Relaxed crystal structures

K2ZnGeS4 (I-42m), relaxed in HSE06:
{"group": "I-42m", "cell": {"a": 7.772, "c": 6.306}, "sites": [["Zn", "2a", 0, 0, 0], ["Ge", "2b", 0, 0, 0.5], ["K", "4c", 0, 0.5, 0], ["S", "8i", 0.1542, 0.1542, 0.2692]]}

ZnGeCl4 (P21/c), relaxed in HSE06:
{"group": "P2_1/c", "cell": {"a": 7.76, "b": 7.216, "c": 13.605, "beta": 95.39}, "sites": [["Ge", "4e", 0.1692, 0.992, 0.37], ["Zn", "4e", 0.684, 0.3345, 0.9034], ["Cl", "4e", 0.6738, 0.2253, 0.0644], ["Cl", "4e", 0.7877, 0.6219, 0.9575], ["Cl", "4e", 0.8765, 0.1862, 0.8213], ["Cl", "4e", 0.4167, 0.3422, 0.8162]]}

ZnGeClF3 (P213), relaxed in HSE06:
{"group": "P2_13", "cell": {"a": 8.253}, "sites": [["Ge", "4a", 0.7716, 0.7716, 0.7716], ["Zn", "4a", 0.1842, 0.1842, 0.1842], ["Cl", "4a", 0.3358, 0.3358, 0.3358], ["F", "12b", 0.8101, 0.7207, 0.5495]]}

Zn2GeCl6 (Pna21), relaxed in HSE06:
{"group": "Pna2_1", "cell": {"a": 15.615, "b": 12.472, "c": 6.228}, "sites": [["Ge", "4a", 0.2167, 0.9032, 0.275], ["Zn", "4a", 0.5556, 0.0587, 0.4083], ["Zn", "4a", 0.9142, 0.1897, 0.3903], ["Cl", "4a", 0.0992, -0.0269, 0.0788], ["Cl", "4a", 0.5519, 0.0483, 0.0381], ["Cl", "4a", 0.9085, 0.1878, 0.0379], ["Cl", "4a", 0.2091, 0.7451, 1.0636], ["Cl", "4a", 0.4636, 0.7678, 1.0187], ["Cl", "4a", 0.8126, 0.4991, 1.0001]]}

Zn2GeCl3F3 (Pna21), relaxed in HSE06:
{"group": "Pna2_1", "cell": {"a": 18.986, "b": 8.004, "c": 5.867}, "sites": [["Ge", "4a", 0.2868, -0.207, 0.355], ["Zn", "4a", 0.5248, 0.1383, 0.2673], ["Zn", "4a", 0.1676, 0.7595, 0.8543], ["F", "4a", 0.2167, -0.1636, 0.1254], ["F", "4a", 0.2143, 0.8324, 0.5775], ["F", "4a", 0.1927, 0.5238, 0.8584], ["Cl", "4a", 0.514, 0.1213, -0.1257], ["Cl", "4a", 0.5569, 0.6559, 0.87], ["Cl", "4a", 0.866, 0.7053, 0.8524]]}

K7Na3Zn4Ge4S17 (P-43m), relaxed in HSE06:
{"group": "P-43m", "cell": {"a": 9.682}, "sites": [["S", "1a", 0, 0, 0], ["Zn", "4e", 0.1358, 0.1358, 0.1358], ["Ge", "4e", 0.774, 0.774, 0.774], ["S", "4e", 0.6454, 0.6454, 0.6454], ["S", "12i", 0.2762, 0.2762, 0.9945], ["K", "4e", 0.3297, 0.3297, 0.3297], ["K", "3d", 0.5, 0, 0], ["Na", "3c", 0, 0.5, 0.5]]}

K10Zn4Ge4S17 (I-4m2), relaxed in HSE06:
{"group": "I-4m2", "cell": {"a": 13.864, "c": 19.805}, "sites": [["K", "4e", 0, 0, 0.2493], ["K", "4f", 0, 0.5, 0.0327], ["K", "8g", 0.2496, 0.2496, 0], ["K", "8h", 0.2736, 0.7736, 0.25], ["K", "8i", 0.3194, 0, 0.6799], ["K", "8i", 0.3458, 0, 0.1522], ["Zn", "8i", 0.1316, 0, 0.0683], ["Zn", "8i", 0.1364, 0, 0.5638], ["Ge", "8i", 0.2195, 0, 0.3863], ["Ge", "8i", 0.2248, 0, 0.8907], ["S", "2a", 0, 0, 0], ["S", "2b", 0, 0, 0.5], ["S", "8i", 0.2697, 0, 0.9994], ["S", "8i", 0.2731, 0, 0.4928], ["S", "8i", 0.3401, 0, 0.315], ["S", "8i", 0.3588, 0, 0.8334], ["S", "16j", 0.132, 0.1396, 0.1357], ["S", "16j", 0.135, 0.1363, 0.6345]]}

K10Zn4Ge4Se3S14 (I-4m2), relaxed in HSE06:
{"group": "I-4m2", "cell": {"a": 13.968, "c": 20.036}, "sites": [["K", "4e", 0, 0, 0.2497], ["K", "4f", 0, 0.5, 0.0327], ["K", "8g", 0.2501, 0.2501, 0], ["K", "8h", 0.2727, 0.7727, 0.25], ["K", "8i", 0.321, 0, 0.6815], ["K", "8i", 0.3419, 0, 0.148], ["Zn", "8i", 0.1352, 0, 0.0702], ["Zn", "8i", 0.1412, 0, 0.5653], ["Ge", "8i", 0.2161, 0, 0.3878], ["Ge", "8i", 0.2235, 0, 0.8912], ["Se", "2a", 0, 0, 0], ["Se", "2b", 0, 0, 0.5], ["S", "8i", 0.2696, 0, 0.9986], ["S", "8i", 0.2733, 0, 0.4922], ["Se", "8i", 0.3419, 0, 0.3123], ["S", "8i", 0.3571, 0, 0.8345], ["S", "16j", 0.1318, 0.14, 0.1358], ["S", "16j", 0.1355, 0.1359, 0.6341]]}

K10Zn4Ge4Se3S14 (Imm2), relaxed in HSE06:
{"group": "Imm2", "cell": {"a": 14.055, "b": 13.912, "c": 20.011}, "sites": [["K", "2a", 0, 0, 0.2497], ["K", "2a", 0, 0, 0.7507], ["K", "2b", 0, 0.5, 0.0289], ["K", "2b", 0, 0.5, 0.4693], ["K", "8e", 0.2505, 0.2495, 0.0001], ["K", "8e", 0.2717, 0.7695, 0.251], ["K", "4c", 0.3211, 0, 0.6717], ["K", "4d", 0, 0.3119, 0.3164], ["K", "4c", 0.338, 0, 0.1491], ["K", "4d", 0, 0.3381, 0.8511], ["Zn", "4c", 0.13, 0, 0.0688], ["Zn", "4d", 0, 0.131, 0.9338], ["Zn", "4c", 0.1343, 0, 0.5638], ["Zn", "4d", 0, 0.1364, 0.4372], ["Ge", "4c", 0.2162, 0, 0.3889], ["Ge", "4d", 0, 0.2176, 0.6123], ["Ge", "4c", 0.2199, 0, 0.8919], ["Ge", "4d", 0, 0.2244, 0.1092], ["S", "2a", 0, 0, 0.0014], ["S", "2a", 0, 0, 0.5002], ["S", "4c", 0.2659, 0, 0.9992], ["S", "4d", 0, 0.2688, 0.0017], ["S", "4c", 0.2699, 0, 0.4942], ["S", "4d", 0, 0.2722, 0.5073], ["Se", "4c", 0.3424, 0, 0.3144], ["Se", "4d", 0, 0.3444, 0.6872], ["Se", "4c", 0.3588, 0, 0.8299], ["S", "4d", 0, 0.3588, 0.165], ["S", "8e", 0.1303, 0.1395, 0.1359], ["S", "8e", 0.1367, 0.132, 0.8662], ["S", "8e", 0.1335, 0.1356, 0.6336], ["S", "8e", 0.1349, 0.1348, 0.3676]]}

K10Zn4Ge4Se3S14 (R3m), relaxed in HSE06:
{"group": "R3m", "cell": {"a": 14.023, "c": 17.265}, "sites": [["S", "3a", 0, 0, 0], ["Zn", "3a", 0, 0, 0.1312], ["Zn", "9b", -0.0881, 0.0881, -0.0443], ["Ge", "3a", 0, 0, -0.2192], ["Ge", "9b", 0.1465, -0.1465, 0.0737], ["S", "3a", 0, 0, -0.3449], ["Se", "9b", 0.2368, -0.2368, 0.1159], ["S", "9b", 0.0913, -0.0913, 0.1775], ["S", "9b", -0.088, 0.088, -0.18], ["S", "18c", 0.2669, -0.0033, 0.0023], ["K", "3a", 0, 0, 0.3197], ["K", "9b", -0.2214, 0.2214, -0.0965], ["K", "9b", -0.167, 0.167, 0.1678], ["K", "9b", 0.1561, -0.1561, 0.3468]]}

K10Zn4Ge4SeS16 (R3m), relaxed in HSE06:
{"group": "R3m", "cell": {"a": 14.025, "c": 16.957}, "sites": [["S", "3a", 0, 0, 0], ["Zn", "3a", 0, 0, 0.134], ["Zn", "9b", -0.0884, 0.0884, -0.0434], ["Ge", "3a", 0, 0, -0.2224], ["Ge", "9b", 0.1472, -0.1472, 0.0744], ["Se", "3a", 0, 0, -0.3591], ["S", "9b", 0.2307, -0.2307, 0.1208], ["S", "9b", 0.0911, -0.0911, 0.1791], ["S", "9b", -0.0877, 0.0877, -0.1827], ["S", "18c", 0.2677, -0.0037, 0.0017], ["K", "3a", 0, 0, 0.3371], ["K", "9b", -0.2139, 0.2139, -0.1246], ["K", "9b", -0.166, 0.166, 0.1668], ["K", "9b", 0.1811, -0.1811, 0.3161]]}
